Relaxed surfaces of Cs2CuGaCl6 (Fm-3m)

Miller indices refer to the conventional cell with roughly a = 9.9 Å. A slab's termination, or an adsorbate's site, needn't be the most stable one. Unless it was free, the lattice is the bulk crystal's, which may come from another functional.

A (211) slab (30 Cl, 10 Cs, 5 Cu and 5 Ga atoms), relaxed in r2SCAN with the first 14 atoms held:
50
Lattice="7.0767 0 0 0 17.3344 0 0 0 26.537" pbc="T T F"
Cl 1.72 15.849 12.218
Cl 5.357 15.849 12.218
Cl 1.819 7.263 12.276
Cl 5.258 7.263 12.276
Cl 0 13.041 13.211
Cu 3.538 0 13.269
Cl 0 4.293 13.326
Cs 3.538 4.334 13.269
Ga 3.538 8.667 13.269
Cs 3.538 13.001 13.269
Cl 1.72 1.485 14.319
Cl 5.357 1.485 14.319
Cl 1.819 10.071 14.261
Cl 5.258 10.071 14.261
Cl 1.89 1.574 8.038
Cl 5.187 1.574 8.038
Cl 0 7.365 8.668
Cs 3.538 15.847 8.993
Cs 3.538 7.178 9.064
Ga 3.538 2.539 9.181
Cu 0 5.308 9.384
Cl 0 15.741 9.394
Cl 1.941 4.262 9.904
Cl 5.135 4.262 9.904
Cl 1.616 12.99 10.051
Cl 5.461 12.99 10.051
Cu 3.538 12.009 10.368
Cs 0 1.478 11.085
Cl 3.538 9.92 11.112
Cl 3.538 1.407 11.195
Cs 0 9.997 11.202
Ga 0 14.466 11.324
Ga 0 2.868 15.213
Cs 0 7.337 15.335
Cl 3.538 15.927 15.342
Cl 3.538 7.415 15.425
Cs 0 15.856 15.452
Cu 3.538 5.325 16.169
Cl 1.616 4.344 16.486
Cl 5.461 4.344 16.486
Cl 1.941 13.072 16.633
Cl 5.135 13.072 16.633
Cl 0 1.594 17.143
Cu 0 12.026 17.153
Ga 3.538 14.795 17.356
Cs 3.538 1.488 17.544
Cs 3.538 10.156 17.473
Cl 0 9.97 17.869
Cl 1.89 15.76 18.499
Cl 5.187 15.76 18.499

A (211) slab (30 Cl, 10 Cs, 5 Cu and 5 Ga atoms), relaxed in r2SCAN with the first 20 atoms held:
50
Lattice="7.0767 0 0 0 17.3344 0 0 0 27.5871" pbc="T T F"
Cl 3.538 1.485 12.218
Cs 0 1.445 12.276
Cu 0 5.778 12.276
Cs 0 10.112 12.276
Cl 3.538 10.071 12.333
Ga 0 14.445 12.276
Cl 1.819 7.263 13.326
Cl 5.258 7.263 13.326
Cl 1.72 15.849 13.269
Cl 5.357 15.849 13.269
Cu 3.538 0 14.319
Cs 3.538 4.334 14.319
Ga 3.538 8.667 14.319
Cl 0 13.041 14.261
Cs 3.538 13.001 14.319
Cl 0 4.293 14.376
Cl 1.819 10.071 15.311
Cl 5.258 10.071 15.311
Cl 1.72 1.485 15.369
Cl 5.357 1.485 15.369
Cs 0 4.336 8.181
Cl 3.538 4.299 8.233
Cl 1.934 1.435 8.899
Cl 5.143 1.435 8.899
Cu 0 0.514 9.324
Ga 3.538 2.956 10.201
Cl 0 15.776 10.174
Cs 3.538 15.947 10.23
Cl 0 7.017 10.289
Cs 3.538 7.125 10.377
Cl 1.62 13.071 10.992
Cl 5.457 13.071 10.992
Cl 1.798 4.152 11.125
Cl 5.279 4.152 11.125
Cu 3.538 12.092 11.42
Cl 3.538 7.296 16.175
Cl 3.538 15.766 16.405
Cs 0 16.017 16.441
Cs 0 7.316 16.503
Ga 0 2.974 16.613
Cl 1.702 4.259 17.336
Cl 5.375 4.259 17.336
Cl 2.064 12.827 17.825
Cl 5.013 12.827 17.825
Cu 0 13.039 18.057
Cl 0 1.487 18.346
Ga 3.538 14.669 18.44
Cs 3.538 1.519 18.546
Cl 1.869 15.649 19.517
Cl 5.208 15.649 19.517

A (111) slab (36 Cl, 12 Cs, 6 Cu and 6 Ga atoms), relaxed in r2SCAN with the first 38 atoms held:
60
Lattice="7.0767 0 0 0 12.2572 0 0 0 33.7144" pbc="T T F"
Cs 0 0 12.524
Cl 3.538 0.057 12.483
Cl 1.819 3.036 12.483
Cl 5.258 3.036 12.483
Cs 3.538 6.129 12.524
Cl 0 6.186 12.483
Cl 1.72 9.164 12.483
Cl 5.357 9.164 12.483
Cu 0 4.086 13.968
Cu 3.538 10.214 13.968
Cs 3.538 2.043 15.413
Cs 0 8.171 15.413
Cl 0 1.986 15.453
Cl 1.819 5.136 15.453
Cl 5.258 5.136 15.453
Cl 3.538 8.114 15.453
Cl 1.72 11.264 15.453
Cl 5.357 11.264 15.453
Ga 0 0 16.857
Ga 3.538 6.129 16.857
Cl 1.72 0.993 18.261
Cl 5.357 0.993 18.261
Cs 0 4.086 18.302
Cl 3.538 4.143 18.261
Cl 1.819 7.121 18.261
Cl 5.258 7.121 18.261
Cs 3.538 10.214 18.302
Cl 0 10.272 18.261
Cu 3.538 2.043 19.746
Cu 0 8.171 19.746
Cs 0 0 21.191
Cl 1.72 3.093 21.231
Cl 5.357 3.093 21.231
Cl 0 6.071 21.231
Cs 3.538 6.129 21.191
Cl 1.819 9.222 21.231
Cl 5.258 9.222 21.231
Cl 3.538 12.2 21.231
Cl 0 10.05 9.426
Cl 1.905 1.096 9.513
Cl 5.172 1.096 9.513
Cs 0 4.158 9.529
Cu 0 12.238 9.462
Cs 3.538 10.145 9.588
Cl 3.538 3.949 9.736
Cl 1.681 7.214 9.728
Cl 5.396 7.214 9.728
Ga 0 8.066 11.023
Ga 3.538 2.126 11.104
Ga 3.538 10.131 22.611
Ga 0 4.192 22.692
Cl 1.681 5.043 23.986
Cl 5.396 5.043 23.986
Cl 3.538 8.308 23.978
Cs 3.538 2.112 24.126
Cs 0 8.1 24.186
Cl 1.905 11.162 24.201
Cl 5.172 11.162 24.201
Cu 0 0.019 24.252
Cl 0 2.208 24.288

A (311) slab (24 Cl, 8 Cs, 4 Cu and 4 Ga atoms), relaxed in r2SCAN with the first 15 atoms held:
40
Lattice="7.0767 0 0 -3.5384 11.7354 0 0 0 27.7592" pbc="T T F"
Cl 3.538 2.164 11.898
Cs 0 2.134 11.962
Cl -1.819 8.046 11.983
Cl 1.819 8.046 11.983
Ga 3.538 9.602 12.716
Cl -1.819 11.157 13.45
Cl 1.819 11.157 13.45
Cl 0 5.304 13.534
Cs 3.538 5.334 13.471
Cu 3.538 1.067 14.225
Cl 3.538 8.565 14.916
Cl 1.72 2.712 15.001
Cl 5.357 2.712 15.001
Cs 0 8.535 14.979
Ga 0 4.267 15.734
Cl 2.068 1.421 8.532
Cl 5.009 1.421 8.532
Cu 0 1.654 8.629
Cs 3.538 7.394 9.023
Cl 0 7.184 9.226
Ga 3.538 2.979 9.795
Cl 1.857 4.43 9.837
Cl 5.22 4.43 9.837
Cs 0 10.49 10.473
Cl 3.538 10.598 10.53
Cu 0 6.566 11.414
Cl -1.67 5.735 16.384
Cl 1.67 5.735 16.384
Cl 3.538 0.005 16.52
Cs 3.538 11.676 16.671
Cl 0 3.209 17.842
Cs 3.538 3.291 18.184
Cl -1.585 9.12 18.284
Cl 1.585 9.12 18.284
Ga 0 10.953 18.705
Cu 3.538 8.221 18.974
Cs 0 6.278 19.531
Cl 1.888 0.357 19.661
Cl 5.188 0.357 19.661
Cl 3.538 6.306 20.017

A (221) slab (42 Cl, 14 Cs, 7 Cu and 7 Ga atoms), relaxed in r2SCAN with the first 26 atoms held:
70
Lattice="7.0767 0 0 0 21.2302 0 0 0 28.056" pbc="T T F"
Cl 1.72 17.086 12.313
Cl 5.357 17.086 12.313
Ga 3.538 1.179 12.36
Cl 1.72 6.504 12.407
Cl 5.357 6.504 12.407
Cu 0 11.795 12.36
Cl 0 9.369 13.217
Cs 3.538 9.436 13.194
Cs 0 20.051 13.194
Cl 3.538 20.117 13.171
Cl 1.819 1.753 13.981
Cl 5.258 1.753 13.981
Ga 0 7.077 14.028
Cu 3.538 17.692 14.028
Cl 1.819 12.401 14.075
Cl 5.258 12.401 14.075
Cl 0 4.784 14.839
Cs 3.538 4.718 14.862
Cs 0 15.333 14.862
Cl 3.538 15.267 14.885
Cl 1.72 7.65 15.649
Cl 5.357 7.65 15.649
Cu 0 2.359 15.696
Ga 3.538 12.974 15.696
Cl 1.72 18.298 15.743
Cl 5.357 18.298 15.743
Cl 3.538 11.725 7.395
Cs 3.538 2.445 8.055
Cl 1.54 5.141 8.564
Cl 5.536 5.141 8.564
Cu 3.538 5.692 8.807
Cl 3.538 8.428 8.977
Ga 3.538 10.62 9.213
Cl 1.684 15.75 9.176
Cl 5.392 15.75 9.176
Cl 0 18.612 9.439
Cs 0 7.975 9.746
Cs 3.538 18.6 9.785
Cu 0 20.653 10.133
Cl 1.865 0.576 10.528
Cl 5.212 0.576 10.528
Cl 1.764 11.107 10.476
Cl 5.313 11.107 10.476
Ga 0 16.209 10.579
Cs 0 3.675 11.422
Cl 3.538 3.265 11.466
Cs 3.538 14.108 11.501
Cl 0 14.07 11.66
Cl 0 0.083 16.396
Cs 3.538 0.045 16.555
Cs 0 10.479 16.634
Cl 3.538 10.888 16.59
Cl 1.865 13.578 17.528
Cl 5.212 13.578 17.528
Ga 0 19.174 17.477
Cl 1.764 3.047 17.58
Cl 5.313 3.047 17.58
Cu 0 14.731 17.923
Cs 0 6.178 18.31
Cs 3.538 16.784 18.271
Cl 0 16.772 18.617
Ga 3.538 3.534 18.843
Cl 1.684 19.634 18.88
Cl 5.392 19.634 18.88
Cl 3.538 5.726 19.079
Cu 3.538 8.461 19.249
Cl 1.54 9.013 19.492
Cl 5.536 9.013 19.492
Cs 3.538 11.708 20.001
Cl 3.538 2.429 20.661
